Relaxed structures: Fm-3m NaI(100) on P212121 Ag2GeO3(001)

3 cells of NaI(100) on 2 of Ag2GeO3(001), with [011] along [100]; the film is strained by +3.1% and +2.4% in the plane and −0.9% along its normal. The learned potential PET-MAD placed the film on the substrate, for up to three pairs of terminations. DFT then relaxed up to 6 Å on each side of the interface, with the rest of the substrate held and the rest of the film rigid, and the same atoms of each slab alone.

The interface (40 Ag, 20 Ge, 18 I, 18 Na and 60 O atoms), relaxed in r2SCAN+rVV10:
156
Lattice="4.6517 0 0 0 13.8612 0 0 0 57.6" pbc="T T F"
O 1.116 6.432 7.123
O 1.116 13.362 7.123
Ag 2.29 1.195 7.757
Ag 2.29 8.126 7.757
Ag 4.606 2.594 8.518
Ag 4.606 9.525 8.518
O 3.809 4.724 8.618
Ge 0.316 6.095 8.576
O 3.809 11.655 8.618
Ge 0.316 13.026 8.576
O 4.15 0.563 9.233
O 4.15 7.494 9.233
O 2.001 2.812 9.519
O 2.001 9.742 9.519
Ge 2.62 4.372 9.919
Ge 2.62 11.303 9.919
O 1.409 5.653 9.957
O 1.409 12.584 9.957
Ag 2.786 0.801 10.805
Ag 2.786 7.731 10.805
O 3.319 4.382 11.539
O 3.319 11.313 11.539
Ag 0.125 2.71 11.749
Ag 0.125 9.64 11.749
Ag 4.636 6.12 12.19
Ag 4.636 13.051 12.19
O 1.399 0.975 12.402
O 1.399 7.906 12.402
Ag 1.905 4.347 13.303
Ag 1.905 11.278 13.303
Ge 2.22 0.901 13.948
Ge 2.22 7.832 13.948
O 3.365 2.278 13.981
O 3.365 9.209 13.981
O 3.014 6.319 14.207
O 3.014 13.249 14.207
O 0.688 4.077 15.032
O 0.688 11.008 15.032
O 1.039 1.187 15.258
Ge 4.545 2.564 15.291
O 1.039 8.118 15.258
Ge 4.545 9.494 15.291
Ag 4.231 6.049 15.936
Ag 4.231 12.979 15.936
O 3.725 2.49 16.837
O 3.725 9.421 16.837
Ag 2.239 4.202 16.987
Ag 2.239 11.133 16.987
Ag 2.413 0.737 17.496
Ag 2.413 7.667 17.496
O 0.927 5.955 17.646
O 0.927 12.886 17.646
Ag 0.421 2.583 18.547
Ag 0.421 9.514 18.547
O 3.612 4.653 19.226
Ge 0.106 6.029 19.192
O 3.612 11.583 19.226
Ge 0.106 12.96 19.192
O 3.964 0.612 19.451
O 3.964 7.542 19.451
O 1.638 2.853 20.277
O 1.638 9.784 20.277
Ge 2.432 4.367 20.536
O 1.286 5.743 20.502
Ge 2.432 11.297 20.536
O 1.286 12.674 20.502
Ag 2.747 0.882 21.18
Ag 2.747 7.812 21.18
O 3.252 4.44 22.081
O 3.252 11.371 22.081
Ag 0.087 2.728 22.231
Ag 0.087 9.659 22.231
Ag 4.565 6.194 22.741
Ag 4.565 13.124 22.741
O 1.399 0.975 22.891
O 1.399 7.906 22.891
Ag 1.905 4.347 23.792
Ag 1.905 11.278 23.792
Ge 2.22 0.901 24.436
Ge 2.22 7.832 24.436
O 3.365 2.278 24.47
O 3.365 9.209 24.47
O 3.014 6.319 24.695
O 3.014 13.249 24.695
O 0.688 4.077 25.521
O 0.688 11.008 25.521
O 1.039 1.187 25.746
O 1.039 8.118 25.746
Ge 4.545 2.564 25.78
Ge 4.545 9.494 25.78
Ag 4.231 6.049 26.425
Ag 4.231 12.979 26.425
O 3.682 2.506 27.298
O 3.658 9.377 27.282
Ag 2.213 11.185 27.433
Ag 2.241 4.268 27.5
Ag 2.481 0.738 28.04
Ag 2.454 7.626 28.027
O 0.934 12.995 28.141
O 0.934 6.004 28.234
Ag 0.426 2.536 28.931
Ag 0.382 9.443 28.909
O 3.628 11.599 29.533
O 3.704 4.597 29.729
Ge 0.144 12.936 29.702
Ge 0.212 5.946 29.837
O 4.044 0.561 30.17
O 4.142 7.445 30.301
O 1.815 9.637 30.426
O 1.823 2.639 30.518
Ge 2.526 11.158 30.877
O 1.33 12.475 30.938
Ge 2.571 4.119 31.034
O 1.423 5.505 31.092
Ag 2.394 7.714 31.683
Ag 2.516 0.559 31.803
Ag 0.178 2.165 32.094
Ag 0.051 9.309 32.116
O 3.385 11.093 32.352
O 3.397 3.902 32.53
Na 3.461 5.815 33.803
I 1.028 0.198 34.139
I 1.517 8.367 34.288
Na 2.861 11.37 34.407
Na 3.261 2.526 34.553
I 1.023 4.367 35.083
I 3.461 11.29 37.505
I 3.42 1.948 37.827
Na 1.129 8.845 37.757
Na 1.103 13.666 37.775
I 3.454 6.728 37.878
Na 1.145 4.426 37.991
Na 3.434 2.033 40.988
I 1.108 4.343 40.988
Na 3.434 6.653 40.988
I 1.108 8.964 40.988
Na 3.434 11.274 40.988
I 1.108 13.584 40.988
I 3.434 2.033 44.148
Na 1.108 4.343 44.148
I 3.434 6.653 44.148
Na 1.108 8.964 44.148
I 3.434 11.274 44.148
Na 1.108 13.584 44.148
Na 3.449 2.039 47.336
I 1.109 4.344 47.276
Na 3.449 6.66 47.336
I 1.109 8.965 47.276
Na 3.449 11.28 47.336
I 1.109 13.585 47.276
Na 1.115 4.343 50.353
Na 1.115 8.963 50.353
Na 1.115 13.584 50.353
I 3.438 2.031 50.51
I 3.438 6.652 50.51
I 3.438 11.272 50.51

The strained slab of Fm-3m NaI(100) alone (18 I and 18 Na atoms), relaxed in r2SCAN+rVV10:
36
Lattice="4.6517 0 0 0 13.8612 0 0 0 30.24" pbc="T T F"
I 1.111 4.329 7.177
I 1.111 8.95 7.177
I 1.111 13.57 7.177
Na 3.438 2.018 7.334
Na 3.438 6.638 7.334
Na 3.438 11.259 7.334
I 3.435 2.022 10.413
Na 1.11 4.33 10.353
I 3.435 6.643 10.413
Na 1.11 8.95 10.353
I 3.435 11.263 10.413
Na 1.11 13.571 10.353
Na 3.434 2.021 13.54
I 1.108 4.331 13.54
Na 3.434 6.642 13.54
I 1.108 8.952 13.54
Na 3.434 11.262 13.54
I 1.108 13.572 13.54
I 3.434 2.021 16.7
Na 1.108 4.331 16.7
I 3.434 6.642 16.7
Na 1.108 8.952 16.7
I 3.434 11.262 16.7
Na 1.108 13.572 16.7
I 1.109 4.332 19.828
I 1.109 8.953 19.828
I 1.109 13.573 19.828
Na 3.449 2.027 19.888
Na 3.449 6.648 19.888
Na 3.449 11.268 19.888
Na 1.115 4.331 22.906
Na 1.115 8.951 22.906
Na 1.115 13.572 22.906
I 3.438 2.019 23.063
I 3.438 6.64 23.063
I 3.438 11.26 23.063
